Relaxed surfaces of Pt3Au2 (R-3m)

Miller indices refer to the conventional cell with roughly a = 2.8 Å, c = 35.3 Å. A slab's termination, or an adsorbate's site, needn't be the most stable one. Unless it was free, the lattice is the bulk crystal's, which may come from another functional.

A (0001) slab (2 Au and 3 Pt atoms, net moment 0.6 μB), relaxed in r2SCAN:
5
Lattice="2.82 0 0 -1.41 2.4422 0 0 0 23.4784" pbc="T T F"
Au 0 0 7.089
Pt 1.41 0.814 9.486
Pt 0 1.628 11.739
Pt 0 0 13.992
Au 1.41 0.814 16.389
